Relaxed structures from a DFT study of Ru(acac)2(CO)2 adsorbed on Al-terminated RuAl(100)

They can include metastable forms and reference structures, such as a clean host or a free molecule. Learned potentials proposed many of the starting structures, and made any amorphous part.

A slab (Al72C12H14O6Ru55), relaxed in rev-vdW-DF2 with the first 72 atoms held:
159
Lattice="12.6974 0 0 0 12.6974 0 0 0 30" pbc="T T F"
Al 0 0 6
Al 4.233 0 6
Al 8.465 0 6
Al 2.116 2.116 6
Al 6.349 2.116 6
Al 10.581 2.116 6
Al 0 4.233 6
Al 4.233 4.233 6
Al 8.465 4.233 6
Al 2.116 6.349 6
Al 6.349 6.349 6
Al 10.581 6.349 6
Al 0 8.465 6
Al 4.233 8.465 6
Al 8.465 8.465 6
Al 2.116 10.581 6
Al 6.349 10.581 6
Al 10.581 10.581 6
Ru 2.116 0 7.496
Ru 6.349 0 7.496
Ru 10.581 0 7.496
Ru 0 2.116 7.496
Ru 4.233 2.116 7.496
Ru 8.465 2.116 7.496
Ru 2.116 4.233 7.496
Ru 6.349 4.233 7.496
Ru 10.581 4.233 7.496
Ru 0 6.349 7.496
Ru 4.233 6.349 7.496
Ru 8.465 6.349 7.496
Ru 2.116 8.465 7.496
Ru 6.349 8.465 7.496
Ru 10.581 8.465 7.496
Ru 0 10.581 7.496
Ru 4.233 10.581 7.496
Ru 8.465 10.581 7.496
Al 0 0 8.993
Al 4.233 0 8.993
Al 8.465 0 8.993
Al 2.116 2.116 8.993
Al 6.349 2.116 8.993
Al 10.581 2.116 8.993
Al 0 4.233 8.993
Al 4.233 4.233 8.993
Al 8.465 4.233 8.993
Al 2.116 6.349 8.993
Al 6.349 6.349 8.993
Al 10.581 6.349 8.993
Al 0 8.465 8.993
Al 4.233 8.465 8.993
Al 8.465 8.465 8.993
Al 2.116 10.581 8.993
Al 6.349 10.581 8.993
Al 10.581 10.581 8.993
Ru 2.116 0 10.489
Ru 6.349 0 10.489
Ru 10.581 0 10.489
Ru 0 2.116 10.489
Ru 4.233 2.116 10.489
Ru 8.465 2.116 10.489
Ru 2.116 4.233 10.489
Ru 6.349 4.233 10.489
Ru 10.581 4.233 10.489
Ru 0 6.349 10.489
Ru 4.233 6.349 10.489
Ru 8.465 6.349 10.489
Ru 2.116 8.465 10.489
Ru 6.349 8.465 10.489
Ru 10.581 8.465 10.489
Ru 0 10.581 10.489
Ru 4.233 10.581 10.489
Ru 8.465 10.581 10.489
Al 2.125 2.112 11.934
Al -0.001 4.238 11.938
Al 2.119 6.353 11.946
Al 10.581 6.355 11.946
Al -0.001 8.468 11.949
Al 8.487 0.031 11.995
Al 6.386 2.135 11.993
Al 10.543 2.11 12.002
Al 4.25 4.236 11.951
Al 8.458 4.201 11.986
Al 6.35 6.341 11.964
Al 4.237 8.463 11.954
Al 8.462 8.466 11.952
Al 2.116 10.583 11.953
Al 6.346 10.572 11.966
Al 10.583 10.591 11.961
Al 4.229 12.69 11.953
Al 12.681 12.691 11.96
Ru 2.126 -0.001 13.529
Ru 6.37 0.012 13.453
Ru 0.034 2.122 13.481
Ru 4.234 2.103 13.479
Ru 2.123 4.238 13.503
Ru 10.575 4.238 13.495
Ru 4.236 6.346 13.519
Ru 0.003 6.357 13.514
Ru 8.468 6.361 13.509
Ru 2.116 8.463 13.523
Ru 6.348 8.477 13.546
Ru 10.583 8.463 13.532
Ru -0.001 10.577 13.521
Ru 4.244 10.587 13.509
Ru 8.447 10.587 13.496
Ru 10.543 0.012 13.567
Ru 6.367 4.196 13.571
Ru 8.474 2.061 14.034
Al 2.136 2.119 14.745
Al 0.008 4.244 14.741
Al 12.688 0.001 14.754
Al 4.232 4.218 14.755
Al 8.476 4.338 14.838
Al 2.121 6.345 14.765
Al 6.347 6.344 14.769
Al 10.588 6.334 14.771
Al 0.001 8.469 14.775
Al 4.234 8.479 14.766
Al 8.462 8.491 14.764
Al 2.135 10.587 14.76
Al 10.564 10.591 14.768
Al 4.268 12.682 14.82
Al 10.793 2.161 14.866
Al 6.319 10.608 14.911
Al 6.195 2.068 14.966
Al 8.376 12.514 15.054
C 8.915 1.99 16.191
O 10.144 2.368 16.526
O 5.929 1.653 16.743
O 7.742 12.184 16.754
C 6.582 11.339 16.911
C 4.991 0.678 17.065
H 3.323 2.056 17.17
C 5.341 12.041 17.194
H 7.751 9.63 17.559
H 4.546 11.403 17.597
Ru 7.833 1.366 17.698
C 3.776 1.235 17.755
H 3.013 0.465 17.937
C 6.895 10.23 17.91
H 6.036 9.552 18.037
O 7.668 3.315 18.325
C 9.362 1.025 18.642
H 4.084 1.671 18.722
H 6.509 5.649 18.715
H 7.157 10.658 18.893
O 10.306 0.772 19.275
O 6.662 0.702 19.403
C 7.07 3.697 19.394
H 8.075 5.586 19.54
C 7.046 5.197 19.565
C 6.31 1.481 20.347
C 6.468 2.885 20.369
H 6.562 5.506 20.498
H 4.806 0.19 21.173
H 6.061 3.402 21.237
C 5.647 0.806 21.526
H 6.37 0.122 21.997
H 5.287 1.519 22.277

A slab (Al72C12H14O6Ru55), relaxed in rev-vdW-DF2 with the first 72 atoms held:
159
Lattice="12.6974 0 0 0 12.6974 0 0 0 30" pbc="T T F"
Al 0 0 6
Al 4.233 0 6
Al 8.465 0 6
Al 2.116 2.116 6
Al 6.349 2.116 6
Al 10.581 2.116 6
Al 0 4.233 6
Al 4.233 4.233 6
Al 8.465 4.233 6
Al 2.116 6.349 6
Al 6.349 6.349 6
Al 10.581 6.349 6
Al 0 8.465 6
Al 4.233 8.465 6
Al 8.465 8.465 6
Al 2.116 10.581 6
Al 6.349 10.581 6
Al 10.581 10.581 6
Ru 2.116 0 7.496
Ru 6.349 0 7.496
Ru 10.581 0 7.496
Ru 0 2.116 7.496
Ru 4.233 2.116 7.496
Ru 8.465 2.116 7.496
Ru 2.116 4.233 7.496
Ru 6.349 4.233 7.496
Ru 10.581 4.233 7.496
Ru 0 6.349 7.496
Ru 4.233 6.349 7.496
Ru 8.465 6.349 7.496
Ru 2.116 8.465 7.496
Ru 6.349 8.465 7.496
Ru 10.581 8.465 7.496
Ru 0 10.581 7.496
Ru 4.233 10.581 7.496
Ru 8.465 10.581 7.496
Al 0 0 8.993
Al 4.233 0 8.993
Al 8.465 0 8.993
Al 2.116 2.116 8.993
Al 6.349 2.116 8.993
Al 10.581 2.116 8.993
Al 0 4.233 8.993
Al 4.233 4.233 8.993
Al 8.465 4.233 8.993
Al 2.116 6.349 8.993
Al 6.349 6.349 8.993
Al 10.581 6.349 8.993
Al 0 8.465 8.993
Al 4.233 8.465 8.993
Al 8.465 8.465 8.993
Al 2.116 10.581 8.993
Al 6.349 10.581 8.993
Al 10.581 10.581 8.993
Ru 2.116 0 10.489
Ru 6.349 0 10.489
Ru 10.581 0 10.489
Ru 0 2.116 10.489
Ru 4.233 2.116 10.489
Ru 8.465 2.116 10.489
Ru 2.116 4.233 10.489
Ru 6.349 4.233 10.489
Ru 10.581 4.233 10.489
Ru 0 6.349 10.489
Ru 4.233 6.349 10.489
Ru 8.465 6.349 10.489
Ru 2.116 8.465 10.489
Ru 6.349 8.465 10.489
Ru 10.581 8.465 10.489
Ru 0 10.581 10.489
Ru 4.233 10.581 10.489
Ru 8.465 10.581 10.489
Al 2.123 2.112 11.934
Al 12.696 4.238 11.939
Al 2.119 6.353 11.946
Al 10.581 6.354 11.946
Al 12.696 8.468 11.949
Al 8.487 0.031 11.995
Al 6.387 2.135 11.993
Al 10.543 2.11 12.002
Al 4.249 4.237 11.951
Al 8.458 4.201 11.986
Al 6.35 6.342 11.964
Al 4.237 8.463 11.954
Al 8.461 8.467 11.952
Al 2.115 10.583 11.952
Al 6.346 10.572 11.966
Al 10.582 10.591 11.962
Al 4.228 12.689 11.953
Al 12.681 12.691 11.961
Ru 2.125 -0.001 13.528
Ru 6.37 0.012 13.452
Ru 0.033 2.121 13.482
Ru 4.232 2.103 13.476
Ru 2.123 4.239 13.503
Ru 10.575 4.237 13.496
Ru 4.235 6.347 13.519
Ru 0.002 6.357 13.514
Ru 8.467 6.361 13.509
Ru 2.116 8.463 13.523
Ru 6.347 8.477 13.546
Ru 10.582 8.463 13.532
Ru 4.244 10.586 13.508
Ru 8.446 10.587 13.497
Ru 12.696 10.577 13.521
Ru 10.543 0.013 13.567
Ru 6.366 4.197 13.57
Ru 8.473 2.061 14.035
Al 2.135 2.119 14.743
Al 0.008 4.244 14.741
Al 12.688 0 14.754
Al 4.232 4.217 14.754
Al 8.474 4.338 14.838
Al 2.121 6.345 14.765
Al 6.346 6.344 14.769
Al 10.587 6.334 14.771
Al 0 8.469 14.775
Al 4.233 8.479 14.766
Al 8.462 8.49 14.764
Al 2.134 10.587 14.759
Al 10.563 10.591 14.768
Al 4.267 12.682 14.818
Al 10.792 2.16 14.868
Al 6.319 10.608 14.911
Al 6.193 2.068 14.962
Al 8.374 12.514 15.056
C 8.911 1.992 16.191
O 10.14 2.364 16.527
O 5.917 1.653 16.737
O 7.739 12.189 16.757
C 6.58 11.342 16.913
C 4.98 0.674 17.055
H 3.305 2.045 17.149
C 5.336 12.04 17.192
H 7.75 9.633 17.56
H 4.543 11.399 17.592
C 3.759 1.227 17.739
Ru 7.82 1.375 17.696
H 2.998 0.455 17.918
C 6.894 10.232 17.911
H 6.034 9.555 18.039
O 7.634 3.329 18.303
H 6.381 5.639 18.6
C 9.344 1.047 18.653
H 4.058 1.669 18.705
H 7.155 10.661 18.894
O 10.284 0.804 19.295
C 6.98 3.72 19.336
O 6.635 0.717 19.394
C 6.915 5.222 19.471
H 7.933 5.639 19.455
C 6.226 1.507 20.304
C 6.351 2.915 20.299
H 6.404 5.54 20.387
H 4.721 0.197 21.091
H 5.894 3.442 21.136
C 5.527 0.844 21.468
H 6.243 0.192 21.991
H 5.112 1.565 22.182

A slab (Al72C12H14O6Ru55), relaxed in rev-vdW-DF2 with the first 72 atoms held:
159
Lattice="12.6974 0 0 0 12.6974 0 0 0 30" pbc="T T F"
Al 0 0 6
Al 4.233 0 6
Al 8.465 0 6
Al 2.116 2.116 6
Al 6.349 2.116 6
Al 10.581 2.116 6
Al 0 4.233 6
Al 4.233 4.233 6
Al 8.465 4.233 6
Al 2.116 6.349 6
Al 6.349 6.349 6
Al 10.581 6.349 6
Al 0 8.465 6
Al 4.233 8.465 6
Al 8.465 8.465 6
Al 2.116 10.581 6
Al 6.349 10.581 6
Al 10.581 10.581 6
Ru 2.116 0 7.496
Ru 6.349 0 7.496
Ru 10.581 0 7.496
Ru 0 2.116 7.496
Ru 4.233 2.116 7.496
Ru 8.465 2.116 7.496
Ru 2.116 4.233 7.496
Ru 6.349 4.233 7.496
Ru 10.581 4.233 7.496
Ru 0 6.349 7.496
Ru 4.233 6.349 7.496
Ru 8.465 6.349 7.496
Ru 2.116 8.465 7.496
Ru 6.349 8.465 7.496
Ru 10.581 8.465 7.496
Ru 0 10.581 7.496
Ru 4.233 10.581 7.496
Ru 8.465 10.581 7.496
Al 0 0 8.993
Al 4.233 0 8.993
Al 8.465 0 8.993
Al 2.116 2.116 8.993
Al 6.349 2.116 8.993
Al 10.581 2.116 8.993
Al 0 4.233 8.993
Al 4.233 4.233 8.993
Al 8.465 4.233 8.993
Al 2.116 6.349 8.993
Al 6.349 6.349 8.993
Al 10.581 6.349 8.993
Al 0 8.465 8.993
Al 4.233 8.465 8.993
Al 8.465 8.465 8.993
Al 2.116 10.581 8.993
Al 6.349 10.581 8.993
Al 10.581 10.581 8.993
Ru 2.116 0 10.489
Ru 6.349 0 10.489
Ru 10.581 0 10.489
Ru 0 2.116 10.489
Ru 4.233 2.116 10.489
Ru 8.465 2.116 10.489
Ru 2.116 4.233 10.489
Ru 6.349 4.233 10.489
Ru 10.581 4.233 10.489
Ru 0 6.349 10.489
Ru 4.233 6.349 10.489
Ru 8.465 6.349 10.489
Ru 2.116 8.465 10.489
Ru 6.349 8.465 10.489
Ru 10.581 8.465 10.489
Ru 0 10.581 10.489
Ru 4.233 10.581 10.489
Ru 8.465 10.581 10.489
Al 0.002 0.004 11.96
Al 8.467 0 11.955
Al 2.111 2.11 11.969
Al 6.358 2.123 11.967
Al 10.586 2.116 11.966
Al 4.24 4.24 11.971
Al 8.456 4.23 11.961
Al 12.696 4.225 11.956
Al 6.343 6.343 11.965
Al 10.579 6.35 11.951
Al 2.123 6.352 11.953
Al -0.001 8.468 11.951
Al 4.234 8.452 11.963
Al 8.464 8.466 11.954
Al 2.116 10.59 11.958
Al 6.35 10.584 11.958
Al 10.581 10.581 11.954
Al 4.228 12.69 11.957
Ru 2.116 0.029 13.546
Ru 6.348 0.023 13.521
Ru 4.242 2.123 13.476
Ru 8.448 2.115 13.536
Ru 2.136 4.214 13.491
Ru 10.581 4.235 13.526
Ru 8.463 6.351 13.522
Ru 12.693 6.352 13.516
Ru 2.113 8.468 13.527
Ru 6.349 8.464 13.537
Ru 10.58 8.466 13.534
Ru 0.001 10.583 13.528
Ru 4.233 10.583 13.522
Ru 8.465 10.58 13.531
Ru 10.583 12.696 13.525
Ru 0.025 2.114 13.564
Ru 6.321 4.211 13.553
Ru 4.232 6.315 13.557
Al 2.113 6.325 14.744
Al 0.003 0 14.786
Al 4.23 0.037 14.783
Al 8.456 0.004 14.77
Al 10.577 2.117 14.768
Al 0.029 4.236 14.753
Al 8.447 4.229 14.761
Al 6.343 6.325 14.782
Al 10.581 6.345 14.775
Al 0.002 8.466 14.776
Al 4.229 8.453 14.769
Al 8.463 8.464 14.779
Al 2.125 10.599 14.767
Al 6.341 10.606 14.769
Al 10.583 10.586 14.78
Al 6.31 2.122 14.938
Al 2.179 2.152 14.945
Al 4.223 4.17 15.003
O 2.636 2.508 16.711
O 6.387 2.159 16.765
C 3.629 3.647 16.946
H 2.039 5.152 16.929
C 4.42 0.004 17.485
O 5.212 11.838 17.543
C 2.862 4.804 17.582
H 3.549 5.65 17.749
C 5.829 2.507 17.874
C 4.554 3.087 18.026
O 0.973 11.899 18.094
Ru 3.214 1.244 18.242
C 1.832 12.676 18.159
H 2.4 4.523 18.543
H 7.636 2.694 18.989
H 4.413 3.517 19.029
H 6.842 1.116 19.147
C 6.657 2.201 19.094
O 1.976 2.476 19.394
O 4.028 0.465 19.991
H 6.176 2.529 20.023
C 1.859 2.434 20.666
H 12.534 3.12 20.769
H 1.048 4.396 20.936
C 3.649 0.757 21.178
C 0.809 3.361 21.223
C 2.62 1.641 21.541
H 4.326 11.658 22.125
H 5.497 0.285 22.15
C 4.428 0.047 22.257
H 0.73 3.296 22.314
H 2.412 1.744 22.604
H 4.093 0.326 23.263

A slab (Al72C12H14O6Ru55), relaxed in rev-vdW-DF2 with the first 72 atoms held:
159
Lattice="12.6974 0 0 0 12.6974 0 0 0 30" pbc="T T F"
Al 0 0 6
Al 4.233 0 6
Al 8.465 0 6
Al 2.116 2.116 6
Al 6.349 2.116 6
Al 10.581 2.116 6
Al 0 4.233 6
Al 4.233 4.233 6
Al 8.465 4.233 6
Al 2.116 6.349 6
Al 6.349 6.349 6
Al 10.581 6.349 6
Al 0 8.465 6
Al 4.233 8.465 6
Al 8.465 8.465 6
Al 2.116 10.581 6
Al 6.349 10.581 6
Al 10.581 10.581 6
Ru 2.116 0 7.496
Ru 6.349 0 7.496
Ru 10.581 0 7.496
Ru 0 2.116 7.496
Ru 4.233 2.116 7.496
Ru 8.465 2.116 7.496
Ru 2.116 4.233 7.496
Ru 6.349 4.233 7.496
Ru 10.581 4.233 7.496
Ru 0 6.349 7.496
Ru 4.233 6.349 7.496
Ru 8.465 6.349 7.496
Ru 2.116 8.465 7.496
Ru 6.349 8.465 7.496
Ru 10.581 8.465 7.496
Ru 0 10.581 7.496
Ru 4.233 10.581 7.496
Ru 8.465 10.581 7.496
Al 0 0 8.993
Al 4.233 0 8.993
Al 8.465 0 8.993
Al 2.116 2.116 8.993
Al 6.349 2.116 8.993
Al 10.581 2.116 8.993
Al 0 4.233 8.993
Al 4.233 4.233 8.993
Al 8.465 4.233 8.993
Al 2.116 6.349 8.993
Al 6.349 6.349 8.993
Al 10.581 6.349 8.993
Al 0 8.465 8.993
Al 4.233 8.465 8.993
Al 8.465 8.465 8.993
Al 2.116 10.581 8.993
Al 6.349 10.581 8.993
Al 10.581 10.581 8.993
Ru 2.116 0 10.489
Ru 6.349 0 10.489
Ru 10.581 0 10.489
Ru 0 2.116 10.489
Ru 4.233 2.116 10.489
Ru 8.465 2.116 10.489
Ru 2.116 4.233 10.489
Ru 6.349 4.233 10.489
Ru 10.581 4.233 10.489
Ru 0 6.349 10.489
Ru 4.233 6.349 10.489
Ru 8.465 6.349 10.489
Ru 2.116 8.465 10.489
Ru 6.349 8.465 10.489
Ru 10.581 8.465 10.489
Ru 0 10.581 10.489
Ru 4.233 10.581 10.489
Ru 8.465 10.581 10.489
Al 2.103 10.579 11.949
Al 6.345 10.611 11.95
Al 4.241 0.013 11.955
Al 8.451 0.001 11.977
Al 12.695 0 11.951
Al 2.119 2.12 11.952
Al 6.358 2.123 11.98
Al 10.571 2.124 11.959
Al 0 4.235 11.953
Al 4.241 4.241 11.968
Al 8.459 4.211 11.977
Al 6.345 6.329 11.969
Al 2.125 6.353 11.964
Al 10.581 6.354 11.964
Al 4.218 8.449 11.961
Al 8.495 8.451 11.956
Al 12.695 8.463 11.967
Al 10.582 10.573 11.97
Ru 6.371 8.489 13.412
Ru 2.114 0.009 13.521
Ru -0.001 2.121 13.524
Ru 4.234 2.122 13.53
Ru 2.12 4.238 13.531
Ru 10.584 4.225 13.535
Ru 0.002 6.349 13.528
Ru 8.453 6.36 13.518
Ru 2.138 8.469 13.549
Ru 4.228 10.573 13.457
Ru 8.442 10.552 13.477
Ru 12.69 10.583 13.52
Ru 10.548 12.69 13.482
Ru 8.467 2.056 13.592
Ru 6.353 4.255 13.574
Ru 4.261 6.373 13.561
Ru 10.555 8.486 13.564
Ru 6.372 12.674 13.555
Al 4.249 12.67 14.749
Al 12.661 12.692 14.747
Al 2.118 2.117 14.776
Al 6.343 2.098 14.795
Al 10.586 2.076 14.788
Al 0 4.237 14.78
Al 8.471 4.229 14.772
Al 4.237 4.254 14.79
Al 2.137 6.361 14.78
Al 10.563 6.364 14.767
Al 12.691 8.475 14.771
Al 2.125 10.589 14.754
Al 6.378 6.454 14.902
Al 4.309 8.507 14.881
Al 8.425 8.471 14.937
Al 6.301 10.554 14.887
Al 10.597 10.608 14.879
Al 8.45 12.552 15.039
O 10.177 10.93 16.622
O 7.978 8.378 16.741
O 5.96 10.213 16.658
C 8.886 11.221 16.672
C 5.069 9.118 16.891
C 6.977 7.42 17.03
C 5.66 7.863 17.218
H 3.293 10.336 17.182
H 8.359 5.787 17.38
H 4.977 7.123 17.649
C 3.871 9.555 17.712
C 7.503 6.28 17.87
H 3.192 8.714 17.923
Ru 7.766 10.227 17.889
H 6.726 5.524 18.062
H 4.2 9.997 18.668
O 7.148 11.982 18.746
H 7.851 6.681 18.838
C 9.217 9.944 18.959
H 5.596 1.307 19.34
O 6.563 9.138 19.422
O 10.122 9.701 19.651
C 6.464 12.108 19.826
C 6.16 0.851 20.168
H 7.102 1.412 20.265
C 6.08 9.697 20.455
C 6.001 11.091 20.673
H 4.739 8.131 21.045
H 5.58 0.948 21.093
C 5.515 8.763 21.502
H 5.498 11.415 21.583
H 6.314 8.092 21.851
H 5.089 9.293 22.362

A slab (Al72C12H14O6Ru55), relaxed in rev-vdW-DF2 with the first 72 atoms held:
159
Lattice="12.6974 0 0 0 12.6974 0 0 0 30" pbc="T T F"
Al 0 0 6
Al 4.233 0 6
Al 8.465 0 6
Al 2.116 2.116 6
Al 6.349 2.116 6
Al 10.581 2.116 6
Al 0 4.233 6
Al 4.233 4.233 6
Al 8.465 4.233 6
Al 2.116 6.349 6
Al 6.349 6.349 6
Al 10.581 6.349 6
Al 0 8.465 6
Al 4.233 8.465 6
Al 8.465 8.465 6
Al 2.116 10.581 6
Al 6.349 10.581 6
Al 10.581 10.581 6
Ru 2.116 0 7.496
Ru 6.349 0 7.496
Ru 10.581 0 7.496
Ru 0 2.116 7.496
Ru 4.233 2.116 7.496
Ru 8.465 2.116 7.496
Ru 2.116 4.233 7.496
Ru 6.349 4.233 7.496
Ru 10.581 4.233 7.496
Ru 0 6.349 7.496
Ru 4.233 6.349 7.496
Ru 8.465 6.349 7.496
Ru 2.116 8.465 7.496
Ru 6.349 8.465 7.496
Ru 10.581 8.465 7.496
Ru 0 10.581 7.496
Ru 4.233 10.581 7.496
Ru 8.465 10.581 7.496
Al 0 0 8.993
Al 4.233 0 8.993
Al 8.465 0 8.993
Al 2.116 2.116 8.993
Al 6.349 2.116 8.993
Al 10.581 2.116 8.993
Al 0 4.233 8.993
Al 4.233 4.233 8.993
Al 8.465 4.233 8.993
Al 2.116 6.349 8.993
Al 6.349 6.349 8.993
Al 10.581 6.349 8.993
Al 0 8.465 8.993
Al 4.233 8.465 8.993
Al 8.465 8.465 8.993
Al 2.116 10.581 8.993
Al 6.349 10.581 8.993
Al 10.581 10.581 8.993
Ru 2.116 0 10.489
Ru 6.349 0 10.489
Ru 10.581 0 10.489
Ru 0 2.116 10.489
Ru 4.233 2.116 10.489
Ru 8.465 2.116 10.489
Ru 2.116 4.233 10.489
Ru 6.349 4.233 10.489
Ru 10.581 4.233 10.489
Ru 0 6.349 10.489
Ru 4.233 6.349 10.489
Ru 8.465 6.349 10.489
Ru 2.116 8.465 10.489
Ru 6.349 8.465 10.489
Ru 10.581 8.465 10.489
Ru 0 10.581 10.489
Ru 4.233 10.581 10.489
Ru 8.465 10.581 10.489
Al 4.223 0.005 11.945
Al 6.351 2.13 11.948
Al 12.695 4.219 11.948
Al 2.126 6.344 11.945
Al 2.115 2.116 11.955
Al 10.578 2.115 11.964
Al 4.234 4.232 11.955
Al 8.468 4.233 11.964
Al 6.355 6.365 11.972
Al 10.563 6.36 11.971
Al 4.256 8.455 11.954
Al 8.466 8.456 11.989
Al 12.692 8.478 11.967
Al 2.092 10.591 11.954
Al 6.354 10.568 11.967
Al 10.58 10.59 11.989
Al 8.483 12.686 11.971
Al 12.691 12.681 11.972
Ru 2.119 0.001 13.535
Ru 4.231 2.112 13.533
Ru 8.464 2.102 13.54
Ru 12.696 2.113 13.526
Ru 2.118 4.236 13.533
Ru 6.35 4.236 13.525
Ru 10.582 4.247 13.54
Ru 4.23 6.348 13.535
Ru 8.487 6.366 13.549
Ru 12.682 6.353 13.451
Ru 2.126 8.463 13.482
Ru 10.591 8.502 13.539
Ru 8.456 10.544 13.539
Ru 4.223 10.583 13.482
Ru 6.364 12.693 13.451
Ru 10.559 12.68 13.549
Ru 6.372 8.505 13.581
Ru 12.674 10.541 13.581
Al 2.11 2.115 14.779
Al 6.352 2.09 14.756
Al 10.581 2.105 14.775
Al 4.238 4.234 14.779
Al 8.465 4.243 14.775
Al 12.694 4.258 14.756
Al 2.08 6.369 14.762
Al 6.36 6.367 14.768
Al 4.23 8.48 14.763
Al 2.119 10.566 14.763
Al 4.269 12.677 14.762
Al 12.686 12.679 14.768
Al 10.612 6.376 14.883
Al 0.093 8.409 14.916
Al 6.256 10.637 14.916
Al 8.434 12.67 14.883
Al 8.462 8.427 14.996
Al 10.584 10.619 14.996
H 10.842 8.394 16.332
H 8.204 10.651 16.333
O 0.36 7.652 16.623
O 5.989 11.394 16.623
C 10.762 7.483 16.936
O 8.536 8.316 16.857
O 10.511 10.73 16.857
C 8.284 11.562 16.937
C 12.049 7.036 17.235
C 6.998 12.01 17.234
H 10.341 0.823 17.592
H 8.704 5.526 17.592
C 9.464 7.551 17.625
C 9.582 11.495 17.625
H 5.828 1.023 17.776
H 0.523 5.329 17.781
C 6.632 0.392 18.193
C 12.415 5.959 18.195
C 8.852 6.364 18.309
C 10.194 12.682 18.308
H 7.492 1.02 18.458
H 11.555 5.33 18.46
Ru 9.523 9.523 18.459
H 7.872 6.629 18.729
H 11.174 12.418 18.728
H 9.556 0.345 19.128
H 9.49 6.004 19.128
H 0.113 6.416 19.12
H 6.234 12.635 19.117
C 8.271 9.3 19.777
C 10.775 9.746 19.777
O 7.467 9.152 20.608
O 11.58 9.894 20.609

A slab (Al72C12H14O6Ru55), relaxed in rev-vdW-DF2 with the first 72 atoms held:
159
Lattice="12.6974 0 0 0 12.6974 0 0 0 30" pbc="T T F"
Al 0 0 6
Al 4.233 0 6
Al 8.465 0 6
Al 2.116 2.116 6
Al 6.349 2.116 6
Al 10.581 2.116 6
Al 0 4.233 6
Al 4.233 4.233 6
Al 8.465 4.233 6
Al 2.116 6.349 6
Al 6.349 6.349 6
Al 10.581 6.349 6
Al 0 8.465 6
Al 4.233 8.465 6
Al 8.465 8.465 6
Al 2.116 10.581 6
Al 6.349 10.581 6
Al 10.581 10.581 6
Ru 2.116 0 7.496
Ru 6.349 0 7.496
Ru 10.581 0 7.496
Ru 0 2.116 7.496
Ru 4.233 2.116 7.496
Ru 8.465 2.116 7.496
Ru 2.116 4.233 7.496
Ru 6.349 4.233 7.496
Ru 10.581 4.233 7.496
Ru 0 6.349 7.496
Ru 4.233 6.349 7.496
Ru 8.465 6.349 7.496
Ru 2.116 8.465 7.496
Ru 6.349 8.465 7.496
Ru 10.581 8.465 7.496
Ru 0 10.581 7.496
Ru 4.233 10.581 7.496
Ru 8.465 10.581 7.496
Al 0 0 8.993
Al 4.233 0 8.993
Al 8.465 0 8.993
Al 2.116 2.116 8.993
Al 6.349 2.116 8.993
Al 10.581 2.116 8.993
Al 0 4.233 8.993
Al 4.233 4.233 8.993
Al 8.465 4.233 8.993
Al 2.116 6.349 8.993
Al 6.349 6.349 8.993
Al 10.581 6.349 8.993
Al 0 8.465 8.993
Al 4.233 8.465 8.993
Al 8.465 8.465 8.993
Al 2.116 10.581 8.993
Al 6.349 10.581 8.993
Al 10.581 10.581 8.993
Ru 2.116 0 10.489
Ru 6.349 0 10.489
Ru 10.581 0 10.489
Ru 0 2.116 10.489
Ru 4.233 2.116 10.489
Ru 8.465 2.116 10.489
Ru 2.116 4.233 10.489
Ru 6.349 4.233 10.489
Ru 10.581 4.233 10.489
Ru 0 6.349 10.489
Ru 4.233 6.349 10.489
Ru 8.465 6.349 10.489
Ru 2.116 8.465 10.489
Ru 6.349 8.465 10.489
Ru 10.581 8.465 10.489
Ru 0 10.581 10.489
Ru 4.233 10.581 10.489
Ru 8.465 10.581 10.489
Al 8.465 4.232 11.949
Al 6.341 6.341 11.95
Al 8.466 8.458 11.938
Al 6.338 10.592 11.946
Al 10.592 10.592 11.947
Al 0.012 0.003 11.985
Al 4.221 0.003 11.985
Al 8.465 0.008 11.958
Al 2.116 2.101 11.971
Al 6.347 2.111 11.955
Al 10.583 2.11 11.955
Al 0.004 4.238 11.96
Al 4.228 4.238 11.96
Al 2.116 6.348 11.971
Al 10.589 6.341 11.95
Al 0.009 8.467 11.982
Al 4.223 8.467 11.982
Al 2.116 10.577 11.982
Ru 0.001 2.108 13.524
Ru 4.233 2.108 13.524
Ru 8.465 2.119 13.521
Ru 6.35 4.232 13.516
Ru 10.58 4.232 13.516
Ru 2.116 4.25 13.534
Ru 8.465 6.345 13.525
Ru 0.017 6.373 13.549
Ru 4.216 6.372 13.548
Ru 2.116 8.452 13.53
Ru 6.352 8.46 13.475
Ru 10.579 8.46 13.476
Ru 0.015 10.585 13.522
Ru 4.219 10.585 13.521
Ru 8.466 10.584 13.479
Ru 6.321 0.002 13.554
Ru 10.61 0.002 13.555
Ru 2.117 12.643 13.591
Al 8.465 8.473 14.744
Al 6.359 10.565 14.726
Al 10.572 10.565 14.727
Al 2.117 2.111 14.757
Al 6.344 2.122 14.776
Al 10.587 2.122 14.776
Al 0.001 4.238 14.765
Al 4.232 4.238 14.765
Al 8.465 4.231 14.773
Al 6.338 6.359 14.759
Al 10.592 6.359 14.76
Al 8.465 12.692 14.755
Al 2.117 6.361 14.91
Al 2.118 10.482 14.938
Al 0.031 0.05 14.981
Al 4.204 0.05 14.981
Al 4.3 8.456 14.95
Al 12.631 8.456 14.953
H 4.263 10.644 16.166
H 12.675 10.645 16.169
O 4.719 8.41 16.724
O 12.219 8.413 16.73
O 0.101 0.203 16.845
O 4.143 0.201 16.845
O 2.119 6.77 16.895
C 2.121 7.941 17.204
C 0.098 10.623 17.262
C 4.148 10.621 17.259
C 4.357 9.263 17.725
C 12.586 9.265 17.729
C 0.119 11.946 17.742
C 4.13 11.943 17.74
Ru 2.123 9.664 17.768
H 6.106 8.891 18.88
H 10.843 8.889 18.891
C 5.012 8.889 19.03
C 11.938 8.894 19.037
C 0.064 12.416 19.16
C 4.192 12.41 19.159
H 5.133 0.269 19.3
H 11.812 0.261 19.309
H 0.873 0.441 19.346
H 4.715 7.872 19.32
H 12.24 7.879 19.331
H 3.373 0.421 19.355
C 2.127 9.887 19.666
H 4.766 9.573 19.849
H 12.184 9.582 19.852
H 0.136 11.601 19.885
H 4.139 11.592 19.882
O 2.129 9.785 20.83
